Relaxed surfaces of BaSrMo2O6 (P4/mmm)

Miller indices refer to the conventional cell with roughly a = 4.0 Å, c = 8.0 Å. A slab's termination, or an adsorbate's site, needn't be the most stable one. Unless it was free, the lattice is the bulk crystal's, which may come from another functional.

A (001) slab (4 Ba, 8 Mo, 24 O and 4 Sr atoms), relaxed in r2SCAN with the first 20 atoms held:
40
Lattice="5.7227 0 0 0 5.7227 0 0 0 29.6643" pbc="T T F"
Mo 2.861 0 11.813
O 1.431 1.431 11.781
O 4.292 1.431 11.781
Mo 0 2.861 11.813
O 1.431 4.292 11.781
O 4.292 4.292 11.781
Ba 0 0 13.826
O 2.861 0 13.826
O 0 2.861 13.826
Ba 2.861 2.861 13.826
Mo 2.861 0 15.839
Mo 0 2.861 15.839
O 1.431 1.431 15.871
O 4.292 1.431 15.871
O 1.431 4.292 15.871
O 4.292 4.292 15.871
Sr 0 0 17.795
O 2.861 0 17.795
O 0 2.861 17.795
Sr 2.861 2.861 17.795
Mo 2.861 0 7.942
O 1.431 1.431 7.923
O 4.292 1.431 7.923
Mo 0 2.861 7.942
O 1.431 4.292 7.923
O 4.292 4.292 7.923
Sr 0 0 9.72
Sr 2.861 2.861 9.72
O 2.861 0 9.855
O 0 2.861 9.855
O 1.431 1.431 19.746
O 4.292 1.431 19.746
O 1.431 4.292 19.746
O 4.292 4.292 19.746
Mo 2.861 0 19.776
Mo 0 2.861 19.776
Ba 0 0 21.649
Ba 2.861 2.861 21.649
O 2.861 0 21.767
O 0 2.861 21.767

A (001) slab (4 Ba, 8 Mo, 24 O and 4 Sr atoms), relaxed in r2SCAN with the first 20 atoms held:
40
Lattice="5.7227 0 0 0 5.7227 0 0 0 29.753" pbc="T T F"
Ba 0 0 11.869
O 2.861 0 11.869
O 0 2.861 11.869
Ba 2.861 2.861 11.869
Mo 2.861 0 13.882
O 1.431 1.431 13.914
O 4.292 1.431 13.914
Mo 0 2.861 13.882
O 1.431 4.292 13.914
O 4.292 4.292 13.914
Sr 0 0 15.839
O 2.861 0 15.839
O 0 2.861 15.839
Sr 2.861 2.861 15.839
Mo 2.861 0 17.795
O 1.431 1.431 17.763
O 4.292 1.431 17.763
Mo 0 2.861 17.795
O 1.431 4.292 17.763
O 4.292 4.292 17.763
O 2.861 0 7.85
O 0 2.861 7.85
Sr 0 0 8.133
Sr 2.861 2.861 8.133
Mo 2.861 0 9.807
O 1.431 1.431 9.8
O 4.292 1.431 9.8
Mo 0 2.861 9.807
O 1.431 4.292 9.8
O 4.292 4.292 9.8
O 2.861 0 19.805
O 0 2.861 19.805
Ba 0 0 19.893
Ba 2.861 2.861 19.893
Mo 2.861 0 21.768
O 1.431 1.431 21.824
O 4.292 1.431 21.824
Mo 0 2.861 21.768
O 1.431 4.292 21.824
O 4.292 4.292 21.824

A (100) slab (6 Ba, 12 Mo, 36 O and 6 Sr atoms), relaxed in r2SCAN with the first 20 atoms held:
60
Lattice="8.0931 0 0 0 7.9387 0 0 0 25.9164" pbc="T T F"
O 2.023 0 11.947
O 6.07 0 11.947
O 0 2.045 11.947
Mo 2.023 2.013 11.947
O 4.047 2.045 11.947
Mo 6.07 2.013 11.947
O 2.023 3.969 11.947
O 6.07 3.969 11.947
O 0 5.894 11.947
Mo 2.023 5.926 11.947
O 4.047 5.894 11.947
Mo 6.07 5.926 11.947
Ba 0 0 13.97
Ba 4.047 0 13.97
O 2.023 2.045 13.97
O 6.07 2.045 13.97
Sr 0 3.969 13.97
Sr 4.047 3.969 13.97
O 2.023 5.894 13.97
O 6.07 5.894 13.97
O 2.023 0 7.894
O 6.07 0 7.894
O 2.023 3.969 7.901
O 6.07 3.969 7.901
O 0 2.016 7.962
Mo 2.023 1.996 7.989
O 4.047 2.016 7.962
Mo 6.07 1.996 7.989
O 0 5.923 7.962
Mo 2.023 5.943 7.989
O 4.047 5.923 7.962
Mo 6.07 5.943 7.989
Sr 0 3.969 9.775
Sr 4.047 3.969 9.775
Ba 0 0 9.852
Ba 4.047 0 9.852
O 2.023 2.047 9.921
O 6.07 2.047 9.921
O 2.023 5.892 9.921
O 6.07 5.892 9.921
O 0 2.025 16.032
Mo 2.023 2 16.035
O 4.047 2.025 16.032
Mo 6.07 2 16.035
O 2.023 3.969 15.985
O 6.07 3.969 15.985
O 0 5.914 16.032
Mo 2.023 5.938 16.035
O 4.047 5.914 16.032
Mo 6.07 5.938 16.035
O 2.023 0 16.05
O 6.07 0 16.05
Sr 0 3.969 17.773
Sr 4.047 3.969 17.773
Ba 0 0 17.982
Ba 4.047 0 17.982
O 2.023 2.067 18.047
O 6.07 2.067 18.047
O 2.023 5.871 18.047
O 6.07 5.871 18.047

A (201) slab (12 Ba, 24 Mo, 72 O and 12 Sr atoms), relaxed in r2SCAN with the first 44 atoms held:
120
Lattice="8.0931 0 0 4.0465 16.3849 0 0 0 27.5636" pbc="T T F"
O 2.023 6.194 11.821
O 6.07 6.194 11.821
Ba 4.047 14.386 11.821
Ba 8.093 14.386 11.821
Mo 2.023 8.144 12.318
Mo 6.07 8.144 12.318
O 4.047 8.175 12.326
O 8.093 8.175 12.326
O 6.07 16.368 12.326
O 10.116 16.368 12.326
Sr 4.047 1.848 12.801
Sr 8.093 1.848 12.801
O 6.07 10.04 12.801
O 10.116 10.04 12.801
O 2.023 3.712 13.277
O 6.07 3.712 13.277
O 4.047 11.905 13.277
Mo 6.07 11.936 13.285
O 8.093 11.905 13.277
Mo 10.116 11.936 13.285
Ba 4.047 5.694 13.782
Ba 8.093 5.694 13.782
O 6.07 13.887 13.782
O 10.116 13.887 13.782
O 2.023 7.676 14.287
O 6.07 7.676 14.287
Mo 6.07 15.837 14.279
Mo 10.116 15.837 14.279
O 4.047 15.868 14.287
O 8.093 15.868 14.287
O 2.023 1.348 14.762
O 6.07 1.348 14.762
Sr 4.047 9.54 14.762
Sr 8.093 9.54 14.762
Mo 2.023 3.244 15.245
O 4.047 3.213 15.237
Mo 6.07 3.244 15.245
O 8.093 3.213 15.237
O 6.07 11.405 15.237
O 10.116 11.405 15.237
O 2.023 5.194 15.742
O 6.07 5.194 15.742
Ba 4.047 13.387 15.742
Ba 8.093 13.387 15.742
O 2.02 7.551 7.874
Ba 4.038 15.617 8.065
O 6.069 11.328 8.26
O 6.251 1.133 8.541
O 1.84 1.166 8.536
Mo 10.131 9.216 8.562
O 4.156 9.292 8.617
O 7.99 9.302 8.623
Mo 6.075 9.518 8.686
O 10.13 11.111 8.836
Sr 4.003 2.741 9.1
Sr 8.092 2.84 9.17
O 4.039 13.112 9.246
O 2.034 4.56 9.384
O 6.063 4.69 9.358
Mo 6.102 12.949 9.362
O 8.087 12.904 9.441
Mo 10.081 12.959 9.41
Ba 4.01 6.593 9.654
Ba 8.137 6.617 9.672
O 10.096 14.931 9.755
O 6.08 14.928 9.865
O 6.071 8.423 10.24
Mo 2.04 0.434 10.329
Mo 6.025 0.473 10.331
O 4.073 0.531 10.374
O 8.067 0.453 10.437
O 10.118 8.765 10.403
O 6.063 2.377 10.917
O 2.022 2.316 10.968
Sr 3.991 10.614 10.958
Sr 8.165 10.614 10.952
O 4.04 4.233 11.304
O 8.097 4.246 11.318
Mo 2.028 4.266 11.327
Mo 6.061 4.291 11.312
O 5.986 12.398 11.257
O 10.18 12.389 11.284
Mo 2.018 7.122 16.237
O 4.043 7.142 16.246
Mo 6.078 7.097 16.251
O 8.1 7.155 16.26
O 6.006 15.384 16.28
O 10.2 15.374 16.306
Sr 3.975 0.774 16.611
Sr 8.149 0.774 16.606
O 6.077 9.012 16.647
O 10.118 9.072 16.595
O 4.073 10.935 17.126
O 2.022 2.623 17.16
Mo 6.115 10.915 17.233
O 8.067 10.858 17.189
Mo 10.1 10.954 17.234
O 6.068 2.964 17.324
O 10.105 12.845 17.699
O 6.091 12.842 17.809
Ba 4.004 4.771 17.891
Ba 8.129 4.794 17.909
O 8.099 14.87 18.122
O 6.077 6.697 18.206
O 2.012 6.828 18.18
Mo 6.105 14.814 18.154
Mo 10.084 14.825 18.202
O 4.054 14.661 18.318
Sr 4.048 8.549 18.393
Sr 8.137 8.648 18.464
O 2.01 0.277 18.728
Mo 6.065 1.869 18.878
O 4.149 2.085 18.941
O 7.984 2.095 18.947
Mo 2.01 2.172 19.002
O 10.299 10.223 19.028
O 5.888 10.256 19.023
O 6.07 0.059 19.307
Ba 4.055 12.156 19.499
O 2.027 3.837 19.689

A (101) slab (6 Ba, 12 Mo, 36 O and 6 Sr atoms), relaxed in r2SCAN with the first 24 atoms held:
60
Lattice="8.0931 0 0 4.0465 8.9105 0 0 0 26.6156" pbc="T T F"
O 2.023 2.618 11.505
O 6.07 2.618 11.505
Ba 4.047 7.073 11.505
Ba 8.093 7.073 11.505
O 4.047 4.332 12.379
O 8.093 4.332 12.379
Mo 2.023 4.36 12.394
Mo 6.07 4.36 12.394
O 6.07 8.895 12.434
O 10.116 8.895 12.434
Sr 4.047 1.699 13.308
Sr 8.093 1.699 13.308
O 6.07 6.154 13.308
O 10.116 6.154 13.308
O 2.023 3.413 14.182
O 6.07 3.413 14.182
Mo 6.07 7.948 14.222
Mo 10.116 7.948 14.222
O 4.047 7.976 14.237
O 8.093 7.976 14.237
O 2.023 0.78 15.11
O 6.07 0.78 15.11
Ba 4.047 5.235 15.11
Ba 8.093 5.235 15.11
O 6.024 5.397 7.282
Ba 8.165 0.281 7.958
Mo 6.091 6.182 8.805
O 3.932 6.348 8.81
O 1.821 1.942 8.873
O 6.254 1.973 8.921
O 8.161 6.077 8.943
Mo 10.085 6.357 9.027
O 10.033 8.192 9.215
O 6.068 7.962 9.564
Sr 4.004 3.313 9.653
Sr 8.108 3.467 9.85
O 10.206 4.985 10.336
Mo 2.033 0.883 10.549
Mo 6.029 0.92 10.491
O 6.002 5.18 10.451
O 8.051 0.809 10.616
O 4.083 0.935 10.593
O 8.056 2.462 16.022
O 4.089 2.589 16
Mo 2.014 2.515 16.067
Mo 6.11 2.478 16.125
O 10.185 7.129 16.166
O 5.98 7.323 16.28
Sr 8.078 8.841 16.765
Sr 0.042 0.084 16.962
O 2.025 4.346 17.051
O 6.153 4.116 17.401
Mo 6.102 5.951 17.588
O 5.886 1.425 17.695
O 2.226 1.455 17.743
O 8.025 6.231 17.673
O 4.162 5.96 17.805
Mo 10.095 6.125 17.812
Ba 3.974 3.117 18.658
O 10.162 6.904 19.338
